Relaxed structures: amorphous Si59Mg41 oxynitride with 9% N

A learned potential made each cell by melting and quenching, and DFT then relaxed it at 0 K.

A cell of the glass, with its volume free (Mg17N6O56Si24), relaxed in r2SCAN+rVV10:
103
Lattice="10.708 0 0 0 10.708 0 0 0 10.708" pbc="T T T"
Si 6.192 2.073 0.026
O 8.94 5.374 0.03
Si 8.595 0.457 0.068
Mg 1.946 9.828 0.205
O 6.902 7.996 0.33
Si 9.971 6.503 0.452
Si 1.158 2.452 0.658
O 3.537 4.818 0.728
O 7.595 1.607 0.808
O 3.76 10.004 0.883
Mg 3.88 1.327 0.975
O 0.718 6 0.961
O 10.471 2.63 1.345
O 5.341 2.692 1.255
Si 4.152 6.219 1.27
N 9.314 10.39 1.349
Mg 7.366 5.404 1.399
O 2.362 2.18 1.692
O 6.171 10.055 1.706
O 1.178 9.273 1.847
O 9.249 7.142 1.883
Mg 7.751 8.92 1.925
O 5.5 6.135 2.134
O 2.911 6.718 2.253
Si 4.685 9.944 2.265
Mg 8.893 2.345 2.39
Si 1.469 5.877 2.406
Si 10.567 10.042 2.386
O 8.072 4.176 2.763
O 4.295 0.618 3.056
O 1.496 4.502 3.107
Mg 5.126 2.415 3.204
O 0.567 0.517 3.325
O 4.298 8.762 3.318
O 0.777 7.033 3.368
Si 9.881 7.414 3.437
Mg 2.274 8.438 3.391
Mg 2.01 2.762 3.529
O 9.884 9.044 3.527
O 7.175 8.336 3.771
Mg 5.623 7.058 3.872
O 6.651 2.716 4.305
Si 7.432 4.15 4.261
O 9.11 1.32 4.372
O 3.763 3.001 4.486
O 6.521 5.416 4.649
O 9.274 6.716 4.699
Si 10.603 0.871 4.772
Mg 4.194 10.184 4.886
O 0.835 2.203 5.194
O 2.384 9.199 5.244
O 6.264 10.447 5.185
Si 6.909 8.954 5.253
Mg 7.428 1.309 5.383
O 8.589 3.97 5.434
N 5.701 7.876 5.932
O 0.189 10.494 5.925
Si 3.868 2.493 6.008
O 3.792 0.898 6.106
Mg 6.842 6.141 6.43
Mg 9.566 7.63 6.38
O 8.112 8.974 6.386
Si 1.438 9.519 6.555
Si 1.057 2.875 6.697
O 0.232 4.273 6.682
Si 9.341 4.53 6.736
O 2.623 3.18 6.848
O 5.175 2.748 6.969
O 8.775 5.97 7.239
O 7.877 1.24 7.292
N 0.555 8.198 7.27
Si 5.25 8.187 7.519
O 0.57 1.82 7.825
O 6.302 4.902 7.761
O 2.238 10.265 7.773
O 3.765 7.655 7.898
Mg 7.474 10.115 7.884
Mg 3.992 0.339 7.975
O 8.901 3.614 8.032
O 5.435 9.72 8.1
Si 5.578 3.603 8.299
Si 8.25 2.2 8.535
O 6.298 7.399 8.547
Si 0.445 8.406 8.907
Si 0.203 0.885 9.105
Mg 7.885 5.055 9.104
O 2.516 5.718 9.142
O 4.205 3.668 9.19
N 6.801 2.829 9.305
Si 3.142 7.198 9.314
O 0.039 9.965 9.267
N 9.387 1.455 9.587
O 1.929 8.232 9.727
O 7.607 10.306 9.813
O 10.169 7.528 9.892
Si 2.981 4.402 9.97
O 5.1 0.979 10.096
Si 6.047 7 10.141
O 1.668 3.501 10.199
O 1.295 1.043 10.37
O 6.418 5.466 10.373
N 4.349 7.213 10.537
Mg 5.822 9.794 10.462

A cell of the glass, with its volume free (Mg16N6O55Si24), relaxed in r2SCAN+rVV10:
101
Lattice="10.692 0 0 0 10.692 0 0 0 10.692" pbc="T T T"
O 8.95 5.82 0.129
Si 1.323 10.184 0.123
O 4.302 6.071 0.501
O 8.446 8.163 0.492
O 10.437 9.916 0.49
Si 5.586 7.013 0.697
O 0.534 3.887 1.106
Mg 3.16 8.666 1.304
O 4.94 0.68 1.431
Si 2.113 3.754 1.381
Si 9.422 9.065 1.425
N 7.946 3.705 1.455
Si 8.136 5.393 1.516
O 6.689 6.22 1.6
O 2.085 10.274 1.557
O 2.694 2.24 1.669
O 5.167 8.259 1.67
O 2.155 7.19 1.806
O 8.521 10.078 2.299
Si 4.141 1.737 2.426
O 10.228 8.027 2.381
Mg 6.495 9.767 2.437
Mg 9.82 3.502 2.583
O 2.634 4.666 2.629
O 5.012 3.055 2.707
Mg 1.683 0.835 2.918
Mg 6.873 2.553 2.91
N 8.961 5.612 3.056
Si 2.293 6.28 3.07
O 0.207 2.151 3.446
Mg 5.754 6.922 3.442
Si 10.072 6.9 3.523
O 6.61 0.716 3.621
O 3.546 0.958 3.645
O 0.816 6.192 3.825
O 6.958 8.307 3.913
Mg 8.447 0.313 4.021
Mg 4.506 4.475 3.983
N 3.709 6.569 4.03
O 8.309 3.211 4.063
O 6.453 5.187 4.192
Si 8.022 4.767 4.363
O 1.336 0.394 4.806
O 9.395 7.634 4.814
O 4.453 9.252 4.87
Si 0.323 1.613 4.987
Si 3.594 7.896 5.151
Si 7.95 8.314 5.203
O 2.012 8.376 5.272
Mg 5.946 10.582 5.328
Mg 3.17 0.089 5.36
O 9.585 0.999 5.446
O 4.177 3.843 5.768
O 8.678 5.111 5.834
N 7.936 9.878 5.786
O 0.721 2.658 6.121
O 4.661 1.129 6.205
O 7.386 7.318 6.416
O 4.087 7.231 6.538
O 10.547 9.486 6.594
Si 9.271 10.513 6.646
Mg 3.375 5.458 6.734
Si 1.384 8.987 6.673
Si 4.36 2.588 6.777
O 1.609 4.965 6.962
Si 8.094 5.973 7.066
O 2.467 10.111 7.125
Si 1.427 3.461 7.323
O 6.649 5.35 7.521
O 2.901 2.611 7.624
Mg 5.562 7.16 7.679
O 1.436 7.754 7.729
O 5.542 2.942 7.862
O 9.146 0.524 8.043
O 5.535 9.132 8.193
O 8.997 6.16 8.39
Si 5.765 4.404 8.52
N 4.352 5.302 8.602
Mg 3.675 9.898 8.596
O 0.727 3.199 8.769
O 8.109 8.439 8.845
Mg 10.218 1.581 9.165
Si 1.42 7.669 9.341
Si 6.653 8.928 9.344
O 4.26 0.863 9.602
Mg 2.64 2.128 9.555
O 2.029 6.199 9.744
O 8.993 2.97 9.802
Si 8.989 7.286 9.783
O 10.577 7.583 9.82
O 6.613 4.291 9.883
O 6.097 7.443 9.922
O 1.229 0.88 9.981
Mg 10.345 4.423 9.985
Si 3.425 5.427 9.972
N 2.282 8.974 10.017
O 6.389 10.049 10.493
Si 5.522 0.753 10.587
O 6.67 1.857 10.606
Si 7.606 3.18 10.573
O 2.929 3.963 10.619

A cell of the glass, with its volume free (Mg16N4O54Si22), relaxed in r2SCAN+rVV10:
96
Lattice="10.5575 0 0 0 10.5575 0 0 0 10.5575" pbc="T T T"
Mg 6.753 0.323 0.172
Si 3.005 6.636 0.328
O 5.091 3.12 0.351
Si 4.973 8.557 0.423
O 8.862 4.287 0.587
Si 5.313 4.649 0.74
O 3.896 5.439 0.936
O 3.691 9.621 0.895
O 8.037 7.146 0.95
O 9.508 1.821 1.14
O 10.554 6.537 1.062
Mg 0.92 1.65 1.679
O 1.329 3.663 1.659
Si 9.359 7.333 1.822
O 2.632 7.407 1.832
O 5.303 7.842 1.854
Mg 10.24 4.659 2.016
O 6.498 0.044 2.061
O 6.146 4.818 2.1
O 9.616 8.857 2.227
Mg 6.729 6.632 2.255
Si 2.92 9.037 2.251
O 1.489 9.869 2.258
Mg 8.861 1.931 2.931
Si 2.241 3.54 2.991
O 3.781 3.963 2.973
Mg 3.529 5.92 3.029
O 9.263 6.328 3.139
Si 0.103 9.666 3.157
O 10.116 0.565 3.516
Si 6.201 0.735 3.471
O 1.981 2.024 3.464
Mg 5.548 3.343 3.51
O 9.808 3.508 3.603
O 7.144 2.059 3.66
O 3.64 9.286 3.655
O 4.772 1.411 3.762
O 1.732 4.987 3.843
O 7.034 7.172 4.088
Mg 5.371 8.299 4.127
Mg 3.111 0.717 4.466
O 0.487 8.833 4.456
Si 8.407 6.5 4.597
O 4.426 6.518 4.672
O 6.464 10.144 4.736
Si 9.512 3.868 5.144
O 8.255 4.937 5.142
O 5.334 4.033 5.342
Mg 10.277 0.933 5.489
Si 1.6 5.322 5.463
O 1.458 6.898 5.73
O 1.588 0.48 5.828
Si 4.524 5.349 5.814
N 9.256 7.228 5.8
Si 0.195 7.938 5.791
O 0.224 4.602 5.926
O 9.267 2.564 6.045
O 2.978 4.844 6.164
Si 7.208 10.445 6.228
N 8.851 10.272 6.311
O 3.935 1.116 6.536
Mg 5.241 2.517 6.516
O 6.746 1.336 6.823
Si 2.455 0.772 7.155
O 5.228 5.826 7.22
O 0.307 8.738 7.206
O 6.392 9.312 7.25
Mg 8.931 6.11 7.424
Mg 8.204 2.543 7.733
Si 9.627 9.701 7.68
O 1.716 2.008 7.964
O 7.793 4.587 8.037
Mg 4.817 10.371 8.065
O 2.858 10.145 8.203
O 5.544 3.526 8.303
Si 6.261 5.167 8.306
O 7.168 6.885 8.421
O 10.332 0.363 8.482
Si 7.025 8.505 8.629
O 8.568 9.029 8.732
Si 0.616 1.612 9.098
O 9.88 6.355 9.092
O 10.021 2.769 9.268
O 5.177 1.058 9.436
Si 5.833 2.491 9.584
N 7.493 2.164 9.824
N 6.113 9.106 9.905
O 6.106 5.347 10.008
O 1.837 6.013 10
Si 0.473 6.933 10.031
Mg 2.127 9.878 9.97
Mg 8.22 5.798 10.071
O 3.981 7.592 10.054
O 0.907 8.445 10.097
O 1.364 1.088 10.422
Si 8.906 2.783 10.538

A cell of the glass, with its volume free (Mg16N6O55Si24), relaxed in r2SCAN+rVV10:
101
Lattice="10.6708 0 0 0 10.6708 0 0 0 10.6708" pbc="T T T"
Si 10.283 10.281 0.016
O 1.15 2.534 0.118
Mg 8.576 2.625 0.173
Mg 7.481 5.724 0.22
Si 3.765 7.486 0.153
O 6.505 9.432 0.241
Mg 4.461 4.567 0.424
O 6.75 1.94 0.605
Si 7.915 8.924 0.853
O 10.309 6.504 1
O 4.57 0.719 1.115
Mg 3.397 9.925 1.343
O 0.553 10.461 1.336
O 7.91 4.248 1.389
N 7.717 7.36 1.548
O 4.301 8.156 1.525
Si 1.016 3.032 1.633
Si 5.62 1.75 1.735
O 10.103 3.306 1.847
O 1.918 4.377 1.845
O 4.803 3.193 1.981
O 8.337 10.087 1.969
O 5.161 5.62 2.218
Si 9.257 6.913 2.189
Mg 5.832 7.398 2.496
O 1.458 1.869 2.673
Si 8.869 4.043 2.676
Si 1.063 0.285 2.84
O 9.891 8.202 2.935
Si 4.867 4.356 3.135
O 2.478 10.176 3.085
O 9.214 5.617 3.215
O 6.163 1.495 3.256
Si 2.069 5.028 3.332
Si 9.248 9.688 3.259
O 2.068 6.626 3.62
N 10.41 0.077 3.918
N 8.441 3.007 3.936
O 3.465 4.431 3.924
O 5.645 8.805 3.91
O 0.755 4.49 4.092
Si 6.87 2.562 4.268
O 5.98 4.013 4.294
Mg 3.895 9.5 4.271
O 8.265 9.355 4.508
O 7.23 6.89 4.638
Si 6.904 8.477 4.865
Mg 9.896 2.061 5.061
Mg 9.304 6.499 5.223
Si 1.678 7.008 5.205
O 0.225 7.71 5.32
O 2.774 8.252 5.448
O 6.537 1.92 5.743
Mg 10.392 9.538 5.738
Si 0.735 4.452 5.763
O 0.896 2.839 5.884
Mg 6.583 5.423 5.885
O 3.921 10.345 6.145
O 9.907 4.867 6.199
N 1.807 5.693 6.268
O 6.75 8.975 6.391
O 1.356 10.39 6.443
Si 2.651 9.448 6.58
O 8.916 1.788 6.789
Mg 1.909 1.593 6.875
O 7.447 4.071 7.05
O 8.581 7.047 6.966
Mg 5.169 0.821 7.145
Si 7.465 2.457 7.061
O 5.84 6.424 7.274
O 9.224 9.599 7.313
O 3.653 2.326 7.443
Si 8.019 8.497 7.372
Mg 8.927 5.139 7.907
O 2.495 8.594 7.971
Mg 9.681 0.646 8.191
O 6.626 1.777 8.253
O 3.942 5.066 8.282
Mg 2.094 5.883 8.3
O 0.687 1.656 8.359
Si 3.488 3.483 8.567
O 1.835 3.924 8.737
Si 5.249 6.103 8.689
O 7.268 8.563 8.784
O 5.116 10.352 8.873
Si 0.584 2.932 9.301
O 0.695 7.321 9.309
Si 1.595 8.72 9.301
O 9.787 3.613 9.351
Si 5.863 9.03 9.424
O 0.679 10.01 9.435
N 4.864 7.627 9.512
O 8.871 6.247 9.556
Mg 5.484 1.402 9.853
O 4.173 2.983 9.918
O 5.96 5.234 9.872
O 9.386 0.856 10.219
Si 9.947 7.208 10.228
O 2.583 8.706 10.58
N 9.396 8.81 10.615
O 3.134 6.037 10.667

A cell of the glass, with its volume free (Mg17N6O56Si24), relaxed in r2SCAN+rVV10:
103
Lattice="10.9775 0 0 0 10.9775 0 0 0 10.9775" pbc="T T T"
O 5.052 3.718 0.019
Mg 8.788 5.735 0.086
O 9.822 4.013 0.59
Si 6.199 7.673 0.567
Si 6.513 3.79 0.707
O 5.57 0.445 0.847
Mg 10.031 0.173 0.898
Si 2.41 0.422 0.863
O 4.991 6.636 0.949
Si 7.159 0.751 1.032
Mg 0.673 7.311 1
O 3.082 1.805 1.094
N 7.459 2.417 1.067
O 1.12 5.324 1.169
O 2.649 7.824 1.293
O 9.948 9.287 1.266
O 9.685 6.807 1.381
O 6.788 4.894 1.899
N 7.242 8.006 1.866
Si 9.021 8.168 1.949
Si 3.855 7.106 2.073
O 2.04 10.497 2.138
Mg 9.172 3.235 2.237
O 7.625 10.921 2.393
N 9.852 1.358 2.779
O 4.788 8.113 3.042
Mg 1.705 4.805 3.093
O 3.256 6.026 3.089
O 0.682 3.218 3.449
Si 6.382 7.851 3.403
Si 8.513 0.658 3.542
Si 7.007 4.97 3.525
O 9.242 8.223 3.581
O 8.533 4.381 3.727
Si 2.164 10.422 3.77
Si 0.097 1.803 3.943
O 3.584 0.206 4.203
O 7.431 1.646 4.216
O 5.967 3.849 4.151
O 1.005 0.489 4.289
N 6.628 6.42 4.258
O 2.083 8.951 4.343
O 6.891 8.987 4.498
Mg 2.829 7.21 4.71
Si 8.509 9.046 4.748
O 8.959 10.602 4.737
Si 6.489 2.625 5.026
O 1.65 5.653 5.106
Mg 9.48 3.877 5.333
O 10.308 2.119 5.384
Si 3.943 0.817 5.633
O 5.207 1.903 5.69
O 2.663 1.617 6.246
O 7.544 3.24 6.171
Mg 6.015 6.764 6.192
O 8.934 8.435 6.171
O 3.993 6.992 6.299
O 10.527 4.997 6.546
Si 1.154 5.133 6.519
O 4.423 10.809 6.786
Mg 10.251 0.883 6.852
O 1.83 3.821 7.142
O 8.295 1.018 7.553
Si 2.239 2.349 7.628
Si 9.661 8.747 7.573
Si 7.77 2.536 7.666
O 6.149 8.068 7.714
O 1.787 6.246 7.812
Si 3.538 6.675 7.831
O 10.258 10.192 7.811
O 7.745 6.141 7.922
O 10.616 7.492 7.853
Mg 4.758 9.346 7.891
Mg 5.02 1.296 8.113
Mg 9.434 5.21 8.115
O 0.901 1.535 8.237
O 6.347 2.67 8.418
O 8.908 3.393 8.396
O 4.42 5.501 8.43
Si 7.314 7.509 8.649
O 3.432 2.291 8.72
O 3.513 8.056 8.675
O 8.469 8.702 8.733
Si 0.581 6.826 9.004
Mg 8.74 10.854 9.118
Mg 5.751 4.398 9.217
O 5.4 10.733 9.199
N 10.657 5.609 9.732
Si 0.538 1.757 9.884
O 9.936 1.393 10.043
O 1.156 7.837 10.08
Mg 8.697 2.908 10.333
N 1.18 3.223 10.327
O 7.106 7.167 10.265
O 7.378 4.489 10.428
Mg 2.942 8.461 10.478
Mg 3.245 3.055 10.654
Si 4.987 10.458 10.707
O 3.338 10.418 10.831
O 8.022 0.003 10.876
O 1.021 0.512 10.923
Si 0.32 4.51 10.971
O 5.295 8.889 10.957

A cell of the glass, with its volume free (Mg16N4O54Si22), relaxed in r2SCAN+rVV10:
96
Lattice="10.6482 0 0 0 10.6482 0 0 0 10.6482" pbc="T T T"
Mg 2.684 5.897 0.029
O 6.522 10.387 0.044
O 0.048 0.885 0.095
Mg 1.956 1.279 0.189
O 2.663 9.886 0.27
O 9.492 5.945 0.543
O 4.627 6.323 0.46
O 6.232 2.316 0.602
Si 9.555 1.924 0.682
Si 8.2 6.775 0.792
Mg 9.548 9.883 0.881
Mg 4.515 3.181 0.97
Si 1.76 8.705 1.086
Si 6.788 0.896 1.172
O 6.962 5.971 1.448
N 8.434 0.944 1.539
O 3.083 1.989 1.61
Mg 10.491 4.795 1.586
O 1.804 5.046 1.592
O 10.118 2.948 1.813
Si 5.378 5.969 1.841
O 8.509 8.059 1.806
O 0.547 9.386 1.892
O 2.757 7.905 2.057
O 5.775 0.402 2.342
O 5.054 4.476 2.396
O 5.028 7.087 3.003
Si 2.864 1.911 3.223
Si 1.97 4.849 3.174
Mg 8.931 2.414 3.338
Si 3.477 7.379 3.375
Si 8.469 8.107 3.474
O 7.959 4.204 3.575
O 2.063 0.647 3.727
O 2.314 3.381 3.712
O 0.384 5.136 3.672
O 7.697 9.519 3.697
Si 5.602 0.861 3.866
O 4.459 2.045 3.881
Mg 5.982 3.588 3.911
O 2.858 5.981 3.897
Mg 0.564 9.948 3.939
O 7.583 6.899 4.171
O 9.885 8.174 4.205
N 9.671 0.693 4.542
N 7.024 1.523 4.514
O 3.161 8.501 4.486
Si 8.097 0.114 4.682
Si 7.766 5.339 4.714
O 5.14 10.223 4.711
O 10.275 3.098 5.024
Si 10.541 4.676 5.171
O 6.424 4.82 5.487
Si 3.942 9.503 5.456
O 9.184 5.476 5.576
Si 10.182 1.663 5.839
O 0.68 9.426 5.97
Mg 10.028 7.933 6.188
O 7.704 10.237 6.168
O 1.034 4.954 6.256
O 3.075 10.507 6.311
O 4.776 8.527 6.509
Mg 6.783 8.604 6.56
O 0.899 1.289 6.675
Mg 7.366 1.427 6.793
O 2.892 6.717 6.86
Si 1.542 10.42 6.886
O 9.207 1.933 7.119
Mg 5.459 4.592 7.257
Si 1.539 5.98 7.41
O 8.395 7.832 7.417
O 3.749 3.675 7.516
Si 4.125 7.44 7.594
O 0.412 7.084 7.652
O 5.349 6.496 7.894
O 6.563 1.271 8.498
O 6.66 9.235 8.513
N 1.617 10.011 8.514
Mg 10.561 1.907 8.729
Si 2.851 3.688 8.829
O 6.574 4.36 8.785
O 1.905 5.159 8.776
O 3.623 8.172 8.95
Si 8.052 8.37 8.902
Mg 0.42 8.386 9.078
O 4.367 10.621 9.084
O 1.784 2.494 9.205
Si 5.988 10.595 9.19
Si 3.052 9.675 9.303
Mg 7.206 2.849 9.594
Mg 5.955 5.911 9.661
O 9.289 9.081 9.66
O 9.101 2.65 9.95
O 7.495 7.264 10.004
O 3.65 4.072 10.18
O 1.402 7.63 10.581
